Relaxed structures from a DFT study of SiMeCl3 adsorbed on bare Mo(110)

They can include metastable forms and reference structures, such as a clean host or a free molecule. Learned potentials proposed many of the starting structures, and made any amorphous part.

A slab (CCl3H3Mo64Si), relaxed in r2SCAN+rVV10 with the first 32 atoms held:
72
Lattice="10.8912 0 0 -3.6304 10.2683 0 0 0 28" pbc="T T F"
Mo 0.908 1.284 5
Mo 3.63 1.284 5
Mo 6.353 1.284 5
Mo 9.076 1.284 5
Mo 0 3.851 5
Mo 2.723 3.851 5
Mo 5.446 3.851 5
Mo 8.168 3.851 5
Mo -0.908 6.418 5
Mo 1.815 6.418 5
Mo 4.538 6.418 5
Mo 7.261 6.418 5
Mo -1.815 8.985 5
Mo 0.908 8.985 5
Mo 3.63 8.985 5
Mo 6.353 8.985 5
Mo 0 0 7.223
Mo 2.723 0 7.223
Mo 5.446 0 7.223
Mo 8.168 0 7.223
Mo -0.908 2.567 7.223
Mo 1.815 2.567 7.223
Mo 4.538 2.567 7.223
Mo 7.261 2.567 7.223
Mo -1.815 5.134 7.223
Mo 0.908 5.134 7.223
Mo 3.63 5.134 7.223
Mo 6.353 5.134 7.223
Mo -2.723 7.701 7.223
Mo 0 7.701 7.223
Mo 2.723 7.701 7.223
Mo 5.446 7.701 7.223
Mo 6.35 1.286 9.447
Mo 9.077 1.283 9.45
Mo 8.169 3.851 9.445
Mo -0.911 6.42 9.447
Mo 0.907 8.984 9.445
Mo 3.631 8.984 9.45
Mo 0.908 1.286 9.456
Mo 3.625 1.291 9.463
Mo 0.007 3.848 9.454
Mo 2.732 3.844 9.468
Mo 5.437 3.853 9.463
Mo 1.82 6.412 9.455
Mo 4.536 6.416 9.456
Mo 7.259 6.414 9.459
Mo -1.812 8.987 9.459
Mo 6.354 8.984 9.462
Mo 8.169 0 11.592
Mo 1.8 2.557 11.641
Mo 4.559 2.552 11.623
Mo 7.283 2.567 11.57
Mo 9.964 2.563 11.572
Mo -1.815 5.136 11.591
Mo 6.376 5.146 11.572
Mo 0.881 5.153 11.556
Mo 3.635 5.151 11.641
Mo -2.719 7.698 11.597
Mo -0.002 7.7 11.591
Mo 2.72 7.721 11.572
Mo 5.452 7.715 11.587
Mo -0.912 10.243 11.572
Mo 1.822 10.247 11.569
Mo 7.25 10.258 11.587
Cl 4.887 2.318 14.43
Cl 1.584 2.6 14.404
Cl 3.521 5.339 14.404
Si 3.317 3.429 15.139
C 3.284 3.453 16.976
H 2.44 4.049 17.326
H 3.183 2.437 17.36
H 4.208 3.887 17.36

A slab (CCl3H3Mo64Si), relaxed in r2SCAN+rVV10 with the first 32 atoms held:
72
Lattice="10.8912 0 0 -3.6304 10.2683 0 0 0 28" pbc="T T F"
Mo 0.908 1.284 5
Mo 3.63 1.284 5
Mo 6.353 1.284 5
Mo 9.076 1.284 5
Mo 0 3.851 5
Mo 2.723 3.851 5
Mo 5.446 3.851 5
Mo 8.168 3.851 5
Mo -0.908 6.418 5
Mo 1.815 6.418 5
Mo 4.538 6.418 5
Mo 7.261 6.418 5
Mo -1.815 8.985 5
Mo 0.908 8.985 5
Mo 3.63 8.985 5
Mo 6.353 8.985 5
Mo 0 0 7.223
Mo 2.723 0 7.223
Mo 5.446 0 7.223
Mo 8.168 0 7.223
Mo -0.908 2.567 7.223
Mo 1.815 2.567 7.223
Mo 4.538 2.567 7.223
Mo 7.261 2.567 7.223
Mo -1.815 5.134 7.223
Mo 0.908 5.134 7.223
Mo 3.63 5.134 7.223
Mo 6.353 5.134 7.223
Mo -2.723 7.701 7.223
Mo 0 7.701 7.223
Mo 2.723 7.701 7.223
Mo 5.446 7.701 7.223
Mo 6.353 1.283 9.448
Mo 9.076 1.285 9.448
Mo 0.906 1.28 9.459
Mo 3.632 1.288 9.46
Mo 0.001 3.849 9.451
Mo 2.723 3.854 9.455
Mo 5.447 3.85 9.455
Mo 8.163 3.856 9.454
Mo -0.906 6.416 9.451
Mo 1.813 6.42 9.45
Mo 4.549 6.413 9.461
Mo 7.249 6.422 9.466
Mo -1.815 8.981 9.458
Mo 0.906 8.987 9.451
Mo 3.639 8.979 9.454
Mo 6.351 8.986 9.455
Mo 0.009 0.019 11.579
Mo 2.729 0.002 11.595
Mo 8.164 0.017 11.571
Mo 7.267 2.547 11.568
Mo -0.904 2.571 11.59
Mo 1.812 2.571 11.595
Mo 4.531 2.553 11.582
Mo -1.794 5.135 11.571
Mo 0.906 5.134 11.589
Mo 3.613 5.121 11.57
Mo 6.349 5.118 11.645
Mo -2.7 7.713 11.569
Mo 0.005 7.703 11.592
Mo 2.705 7.703 11.568
Mo 1.814 10.266 11.59
Mo 5.444 7.72 11.654
H 3.199 5.473 14.302
Cl 6.63 4.881 14.383
Cl 5.533 8.007 14.37
C 3.594 5.573 15.319
Si 5.321 6.179 15.326
H 3.543 4.6 15.811
H 2.962 6.282 15.859
Cl 6.006 6.433 17.223

A slab (CCl3H3Mo64Si), relaxed in r2SCAN+rVV10 with the first 32 atoms held:
72
Lattice="10.8912 0 0 -3.6304 10.2683 0 0 0 28" pbc="T T F"
Mo 0.908 1.284 5
Mo 3.63 1.284 5
Mo 6.353 1.284 5
Mo 9.076 1.284 5
Mo 0 3.851 5
Mo 2.723 3.851 5
Mo 5.446 3.851 5
Mo 8.168 3.851 5
Mo -0.908 6.418 5
Mo 1.815 6.418 5
Mo 4.538 6.418 5
Mo 7.261 6.418 5
Mo -1.815 8.985 5
Mo 0.908 8.985 5
Mo 3.63 8.985 5
Mo 6.353 8.985 5
Mo 0 0 7.223
Mo 2.723 0 7.223
Mo 5.446 0 7.223
Mo 8.168 0 7.223
Mo -0.908 2.567 7.223
Mo 1.815 2.567 7.223
Mo 4.538 2.567 7.223
Mo 7.261 2.567 7.223
Mo -1.815 5.134 7.223
Mo 0.908 5.134 7.223
Mo 3.63 5.134 7.223
Mo 6.353 5.134 7.223
Mo -2.723 7.701 7.223
Mo 0 7.701 7.223
Mo 2.723 7.701 7.223
Mo 5.446 7.701 7.223
Mo 0.909 1.284 9.448
Mo 5.443 3.851 9.45
Mo -1.816 8.984 9.448
Mo 3.639 1.278 9.454
Mo 6.361 1.274 9.461
Mo 9.077 1.282 9.455
Mo -0.003 3.847 9.46
Mo 8.165 3.849 9.455
Mo 2.72 3.851 9.451
Mo -0.904 6.42 9.459
Mo 1.819 6.419 9.459
Mo 4.54 6.417 9.451
Mo 7.263 6.417 9.451
Mo 0.906 8.987 9.456
Mo 3.623 8.994 9.465
Mo 6.346 8.988 9.453
Mo 0.021 0.001 11.568
Mo 8.182 0.009 11.643
Mo -0.897 2.579 11.581
Mo 1.817 2.569 11.59
Mo 4.531 2.583 11.569
Mo 7.267 2.588 11.569
Mo 0.908 5.128 11.596
Mo 3.63 5.128 11.592
Mo 6.353 5.136 11.589
Mo 9.072 5.136 11.595
Mo -0.015 7.687 11.579
Mo 2.719 7.675 11.569
Mo 5.452 7.681 11.571
Mo 8.167 7.696 11.589
Mo -0.925 10.266 11.571
Mo 1.798 10.264 11.655
H 6.767 2.845 14.314
Cl 1.564 10.079 14.377
Cl 4.876 10.08 14.377
Si 6.852 0.611 15.332
C 6.849 2.441 15.331
H 7.771 2.814 15.782
H 5.995 2.803 15.907
Cl 3.221 10.137 17.225

A slab (CCl3H3Mo64Si), relaxed in r2SCAN+rVV10 with the first 32 atoms held:
72
Lattice="10.8912 0 0 -3.6304 10.2683 0 0 0 28" pbc="T T F"
Mo 0.908 1.284 5
Mo 3.63 1.284 5
Mo 6.353 1.284 5
Mo 9.076 1.284 5
Mo 0 3.851 5
Mo 2.723 3.851 5
Mo 5.446 3.851 5
Mo 8.168 3.851 5
Mo -0.908 6.418 5
Mo 1.815 6.418 5
Mo 4.538 6.418 5
Mo 7.261 6.418 5
Mo -1.815 8.985 5
Mo 0.908 8.985 5
Mo 3.63 8.985 5
Mo 6.353 8.985 5
Mo 0 0 7.223
Mo 2.723 0 7.223
Mo 5.446 0 7.223
Mo 8.168 0 7.223
Mo -0.908 2.567 7.223
Mo 1.815 2.567 7.223
Mo 4.538 2.567 7.223
Mo 7.261 2.567 7.223
Mo -1.815 5.134 7.223
Mo 0.908 5.134 7.223
Mo 3.63 5.134 7.223
Mo 6.353 5.134 7.223
Mo -2.723 7.701 7.223
Mo 0 7.701 7.223
Mo 2.723 7.701 7.223
Mo 5.446 7.701 7.223
Mo 3.626 1.264 9.408
Mo 9.074 1.284 9.422
Mo -0.015 3.826 9.43
Mo 1.816 6.418 9.43
Mo 7.279 6.426 9.416
Mo -1.794 8.976 9.447
Mo 3.646 9.012 9.43
Mo 0.905 1.278 9.461
Mo 6.347 1.291 9.469
Mo 2.715 3.849 9.483
Mo 5.423 3.859 9.46
Mo 8.153 3.852 9.46
Mo -0.901 6.411 9.467
Mo 4.54 6.414 9.475
Mo 0.929 8.984 9.47
Mo 6.363 8.988 9.452
Mo 5.364 0.093 11.623
Mo 1.892 2.478 11.605
Mo 4.516 2.574 11.627
Mo 7.351 2.554 11.566
Mo 9.947 2.587 11.585
Mo 6.335 5.137 11.642
Mo 8.981 5.186 11.582
Mo -2.701 7.691 11.594
Mo 5.527 7.657 11.567
Mo -0.886 10.232 11.577
Mo 4.578 10.243 11.583
Mo 7.254 10.234 11.565
Mo 0.852 5.067 11.666
Mo 3.552 5.23 11.71
Mo 0.008 7.649 11.669
Mo 2.783 7.752 11.657
Si 1.759 6.452 13.442
Cl 0.503 3.295 13.513
Cl 4.959 4.172 13.547
Cl 3.132 9.537 13.517
C 1.8 6.449 15.316
H 0.991 5.832 15.709
H 2.752 6.055 15.674
H 1.678 7.466 15.693

A slab (CCl3H3Mo64Si), relaxed in r2SCAN+rVV10 with the first 32 atoms held:
72
Lattice="10.8912 0 0 -3.6304 10.2683 0 0 0 28" pbc="T T F"
Mo 0.908 1.284 5
Mo 3.63 1.284 5
Mo 6.353 1.284 5
Mo 9.076 1.284 5
Mo 0 3.851 5
Mo 2.723 3.851 5
Mo 5.446 3.851 5
Mo 8.168 3.851 5
Mo -0.908 6.418 5
Mo 1.815 6.418 5
Mo 4.538 6.418 5
Mo 7.261 6.418 5
Mo -1.815 8.985 5
Mo 0.908 8.985 5
Mo 3.63 8.985 5
Mo 6.353 8.985 5
Mo 0 0 7.223
Mo 2.723 0 7.223
Mo 5.446 0 7.223
Mo 8.168 0 7.223
Mo -0.908 2.567 7.223
Mo 1.815 2.567 7.223
Mo 4.538 2.567 7.223
Mo 7.261 2.567 7.223
Mo -1.815 5.134 7.223
Mo 0.908 5.134 7.223
Mo 3.63 5.134 7.223
Mo 6.353 5.134 7.223
Mo -2.723 7.701 7.223
Mo 0 7.701 7.223
Mo 2.723 7.701 7.223
Mo 5.446 7.701 7.223
Mo 0.908 1.278 9.447
Mo 3.632 1.258 9.439
Mo 6.363 1.3 9.443
Mo 9.07 1.301 9.435
Mo -0.021 3.827 9.409
Mo -0.909 6.403 9.447
Mo 1.8 6.413 9.429
Mo 7.277 6.43 9.425
Mo 3.641 9.008 9.436
Mo 2.73 3.841 9.454
Mo 5.436 3.859 9.467
Mo 8.156 3.863 9.469
Mo 4.544 6.42 9.478
Mo -1.791 8.97 9.468
Mo 0.917 8.978 9.49
Mo 6.353 8.993 9.46
Mo 2.651 0.044 11.619
Mo 5.391 0.042 11.627
Mo 8.108 0.014 11.607
Mo 7.323 2.498 11.594
Mo -0.906 2.575 11.562
Mo 1.818 2.558 11.571
Mo 4.54 2.583 11.595
Mo 0.874 5.076 11.557
Mo 6.35 5.157 11.631
Mo 9.06 5.156 11.594
Mo -2.7 7.693 11.568
Mo 5.545 7.657 11.62
Mo -3.609 10.262 11.563
Mo 3.548 5.17 11.699
Mo 2.813 7.711 11.656
Mo 0.092 7.682 11.756
Si 1.755 6.321 13.431
Cl 4.984 4.175 13.541
Cl 4.283 8.678 13.531
Cl 0.273 9.542 13.591
C 1.92 6.46 15.294
H 2.908 6.119 15.609
H 1.79 7.497 15.611
H 1.163 5.845 15.784

A slab (CCl3H3Mo64Si), relaxed in rev-vdW-DF2 with the first 32 atoms held:
72
Lattice="10.9054 0 0 -3.6351 10.2817 0 0 0 28.0364" pbc="T T F"
Mo 0.909 1.286 5.007
Mo 3.635 1.286 5.007
Mo 6.361 1.286 5.007
Mo 9.088 1.286 5.007
Mo 0 3.856 5.007
Mo 2.727 3.856 5.007
Mo 5.453 3.856 5.007
Mo 8.179 3.856 5.007
Mo -0.909 6.426 5.007
Mo 1.817 6.426 5.007
Mo 4.544 6.426 5.007
Mo 7.27 6.426 5.007
Mo -1.817 8.997 5.007
Mo 0.909 8.997 5.007
Mo 3.635 8.997 5.007
Mo 6.361 8.997 5.007
Mo 0 0 7.232
Mo 2.727 0 7.232
Mo 5.453 0 7.232
Mo 8.179 0 7.232
Mo -0.909 2.57 7.232
Mo 1.817 2.57 7.232
Mo 4.544 2.57 7.232
Mo 7.27 2.57 7.232
Mo -1.817 5.141 7.232
Mo 0.909 5.141 7.232
Mo 3.635 5.141 7.232
Mo 6.361 5.141 7.232
Mo -2.727 7.711 7.232
Mo 0 7.711 7.232
Mo 2.727 7.711 7.232
Mo 5.453 7.711 7.232
Mo 0.901 1.291 9.471
Mo 3.637 1.284 9.456
Mo 6.361 1.284 9.466
Mo 9.09 1.288 9.467
Mo 8.185 3.849 9.467
Mo -0.002 3.857 9.468
Mo 2.718 3.861 9.471
Mo 5.453 3.854 9.457
Mo -0.9 6.422 9.467
Mo 1.815 6.423 9.467
Mo 4.544 6.426 9.466
Mo 7.267 6.428 9.455
Mo -1.816 8.996 9.457
Mo 0.909 8.997 9.466
Mo 3.635 8.996 9.47
Mo 6.362 8.996 9.466
Mo 5.449 0.002 11.604
Mo 1.84 2.554 11.57
Mo 4.548 2.571 11.601
Mo 7.254 2.568 11.589
Mo 3.655 5.146 11.586
Mo 6.361 5.142 11.601
Mo 9.069 5.154 11.569
Mo -0.003 7.726 11.589
Mo 2.733 7.721 11.601
Mo 5.456 7.709 11.605
Mo 8.177 7.711 11.601
Mo -0.908 10.277 11.601
Mo 4.536 10.271 11.601
Mo 7.271 10.261 11.586
Mo 9.987 2.57 11.67
Mo 0.906 5.149 11.67
H 8.583 5.502 14.344
Cl -0.826 2.363 14.371
Cl 1.137 5.122 14.37
Si -0.476 4.192 15.33
C 8.929 5.26 15.365
H 8.12 4.737 15.894
H -1.743 6.2 15.887
Cl 0.171 3.733 17.219

A slab (CCl3H3Mo64Si), relaxed in vdW-DF2 with the first 32 atoms held:
72
Lattice="11.1831 0 0 -3.7277 10.5435 0 0 0 28.7504" pbc="T T F"
Mo 0.932 1.318 5.134
Mo 3.727 1.318 5.134
Mo 6.523 1.318 5.134
Mo 9.319 1.318 5.134
Mo 0 3.954 5.134
Mo 2.796 3.954 5.134
Mo 5.592 3.954 5.134
Mo 8.387 3.954 5.134
Mo -0.932 6.59 5.134
Mo 1.864 6.59 5.134
Mo 4.66 6.59 5.134
Mo 7.456 6.59 5.134
Mo -1.864 9.226 5.134
Mo 0.932 9.226 5.134
Mo 3.727 9.226 5.134
Mo 6.523 9.226 5.134
Mo 0 0 7.417
Mo 2.796 0 7.417
Mo 5.592 0 7.417
Mo 8.387 0 7.417
Mo -0.932 2.636 7.417
Mo 1.864 2.636 7.417
Mo 4.66 2.636 7.417
Mo 7.456 2.636 7.417
Mo -1.864 5.272 7.417
Mo 0.932 5.272 7.417
Mo 3.727 5.272 7.417
Mo 6.523 5.272 7.417
Mo -2.796 7.907 7.417
Mo 0 7.907 7.417
Mo 2.796 7.907 7.417
Mo 5.592 7.907 7.417
Mo 0.929 1.32 9.712
Mo 3.73 1.316 9.705
Mo 6.523 1.317 9.71
Mo 9.323 1.323 9.716
Mo 0 3.954 9.718
Mo 2.793 3.955 9.712
Mo 5.591 3.953 9.705
Mo 8.389 3.951 9.709
Mo -0.929 6.589 9.709
Mo 1.86 6.584 9.716
Mo 4.659 6.589 9.711
Mo 7.452 6.592 9.703
Mo -1.863 9.226 9.705
Mo 0.932 9.226 9.71
Mo 3.728 9.225 9.714
Mo 6.524 9.226 9.711
Mo 5.59 0 11.899
Mo 1.878 2.626 11.878
Mo 4.662 2.636 11.899
Mo 7.444 2.635 11.889
Mo 10.247 2.633 11.929
Mo 0.933 5.276 11.929
Mo 3.741 5.275 11.888
Mo 6.523 5.274 11.899
Mo 9.305 5.282 11.869
Mo -0.003 7.918 11.889
Mo 2.8 7.914 11.9
Mo 5.593 7.906 11.901
Mo 8.385 7.908 11.899
Mo -0.931 10.541 11.899
Mo 4.655 10.537 11.9
Mo 7.456 10.53 11.889
H 8.866 5.619 15.031
Cl 10.294 2.5 15.221
Cl 1.092 5.245 15.218
C 9.134 5.428 16.074
Si -0.543 4.339 16.164
H 8.292 4.939 16.569
H -1.848 6.382 16.566
Cl -0.001 3.95 18.125

A slab (CCl3H3Mo64Si), relaxed in rev-vdW-DF2 with the first 32 atoms held:
72
Lattice="10.9054 0 0 -3.6351 10.2817 0 0 0 28.0364" pbc="T T F"
Mo 0.909 1.286 5.007
Mo 3.635 1.286 5.007
Mo 6.361 1.286 5.007
Mo 9.088 1.286 5.007
Mo 0 3.856 5.007
Mo 2.727 3.856 5.007
Mo 5.453 3.856 5.007
Mo 8.179 3.856 5.007
Mo -0.909 6.426 5.007
Mo 1.817 6.426 5.007
Mo 4.544 6.426 5.007
Mo 7.27 6.426 5.007
Mo -1.817 8.997 5.007
Mo 0.909 8.997 5.007
Mo 3.635 8.997 5.007
Mo 6.361 8.997 5.007
Mo 0 0 7.232
Mo 2.727 0 7.232
Mo 5.453 0 7.232
Mo 8.179 0 7.232
Mo -0.909 2.57 7.232
Mo 1.817 2.57 7.232
Mo 4.544 2.57 7.232
Mo 7.27 2.57 7.232
Mo -1.817 5.141 7.232
Mo 0.909 5.141 7.232
Mo 3.635 5.141 7.232
Mo 6.361 5.141 7.232
Mo -2.727 7.711 7.232
Mo 0 7.711 7.232
Mo 2.727 7.711 7.232
Mo 5.453 7.711 7.232
Mo 9.082 1.302 9.445
Mo -0.021 3.831 9.417
Mo 1.803 6.423 9.441
Mo 7.286 6.437 9.438
Mo 3.646 9.02 9.444
Mo 0.91 1.279 9.457
Mo 3.639 1.26 9.452
Mo 6.371 1.3 9.453
Mo 2.735 3.847 9.467
Mo 5.441 3.865 9.477
Mo 8.167 3.869 9.479
Mo -0.91 6.413 9.459
Mo 4.55 6.428 9.491
Mo -1.793 8.981 9.48
Mo 0.916 8.989 9.499
Mo 6.359 9.004 9.472
Mo 5.4 0.042 11.636
Mo 8.121 0.012 11.623
Mo 2.65 0.052 11.635
Mo 7.335 2.503 11.6
Mo -0.904 2.573 11.58
Mo 1.816 2.561 11.586
Mo 4.553 2.591 11.613
Mo 0.868 5.078 11.568
Mo 6.36 5.15 11.646
Mo 9.069 5.158 11.608
Mo -2.698 7.699 11.587
Mo 5.559 7.664 11.631
Mo -3.618 10.277 11.577
Mo 3.548 5.184 11.708
Mo 2.817 7.734 11.664
Mo 0.09 7.7 11.764
Si 1.747 6.339 13.447
Cl 4.306 8.677 13.549
Cl 4.955 4.209 13.566
Cl 0.265 9.556 13.604
C 1.907 6.467 15.322
H 2.889 6.088 15.644
H 1.808 7.514 15.645
H 1.121 5.87 15.807

A slab (CCl3H3Mo64Si), relaxed in vdW-DF2 with the first 32 atoms held:
72
Lattice="11.1831 0 0 -3.7277 10.5435 0 0 0 28.7504" pbc="T T F"
Mo 0.932 1.318 5.134
Mo 3.727 1.318 5.134
Mo 6.523 1.318 5.134
Mo 9.319 1.318 5.134
Mo 0 3.954 5.134
Mo 2.796 3.954 5.134
Mo 5.592 3.954 5.134
Mo 8.387 3.954 5.134
Mo -0.932 6.59 5.134
Mo 1.864 6.59 5.134
Mo 4.66 6.59 5.134
Mo 7.456 6.59 5.134
Mo -1.864 9.226 5.134
Mo 0.932 9.226 5.134
Mo 3.727 9.226 5.134
Mo 6.523 9.226 5.134
Mo 0 0 7.417
Mo 2.796 0 7.417
Mo 5.592 0 7.417
Mo 8.387 0 7.417
Mo -0.932 2.636 7.417
Mo 1.864 2.636 7.417
Mo 4.66 2.636 7.417
Mo 7.456 2.636 7.417
Mo -1.864 5.272 7.417
Mo 0.932 5.272 7.417
Mo 3.727 5.272 7.417
Mo 6.523 5.272 7.417
Mo -2.796 7.907 7.417
Mo 0 7.907 7.417
Mo 2.796 7.907 7.417
Mo 5.592 7.907 7.417
Mo 0.935 1.31 9.7
Mo 3.733 1.294 9.699
Mo 6.533 1.332 9.693
Mo 9.312 1.333 9.689
Mo -0.022 3.927 9.656
Mo 2.801 3.949 9.711
Mo 5.577 3.966 9.73
Mo 8.373 3.969 9.72
Mo -0.93 6.575 9.704
Mo 1.851 6.588 9.69
Mo 4.667 6.592 9.737
Mo 7.471 6.6 9.678
Mo -1.836 9.21 9.724
Mo 0.939 9.22 9.748
Mo 6.52 9.233 9.719
Mo 3.741 9.251 9.691
Mo 0.028 -0.001 11.866
Mo 5.545 0.045 11.927
Mo 8.31 0.031 11.924
Mo 2.707 0.052 11.939
Mo -0.921 2.642 11.874
Mo 1.858 2.625 11.872
Mo 7.535 2.563 11.895
Mo 4.679 2.652 11.9
Mo 0.89 5.207 11.879
Mo 6.525 5.293 11.95
Mo 9.289 5.289 11.897
Mo -2.768 7.89 11.878
Mo 5.71 7.852 11.925
Mo 3.621 5.319 12.013
Mo 2.876 7.917 11.97
Mo 0.094 7.881 12.06
Si 1.776 6.504 13.779
Cl 4.476 8.912 13.944
Cl 5.072 4.33 13.963
Cl 0.257 9.861 14.01
C 1.942 6.624 15.675
H 2.956 6.355 15.979
H 1.732 7.643 16.008
H 1.237 5.943 16.156
